Relaxed crystal structures

CuTe2Cl (P21/c), relaxed in PBE:
{"group": "P2_1/c", "cell": {"a": 8.238, "b": 5.218, "c": 12.635, "beta": 114.9}, "sites": [["Cu", "4e", 0.1697, 0.1189, 0.2486], ["Te", "4e", 0.2774, 0.0447, 0.6457], ["Te", "4e", 0.4087, 0.7205, 0.8509], ["Cl", "4e", 0.0777, 0.1323, 0.8681]]}

CuAlTe2 (I-42d), relaxed in PBE:
{"group": "I-42d", "cell": {"a": 6.092, "c": 12.108}, "sites": [["Cu", "4a", 0, 0, 0], ["Al", "4b", 0, 0, 0.5], ["Te", "8d", 0.2413, 0.25, 0.125]]}

NaBa2CuO4 (I4/mmm), relaxed in PBE:
{"group": "I4/mmm", "cell": {"a": 5.976, "c": 7.346}, "sites": [["Ba", "4d", 0, 0.5, 0.25], ["Na", "2b", 0, 0, 0.5], ["Cu", "2a", 0, 0, 0], ["O", "8h", 0.2227, 0.2227, 0]]}
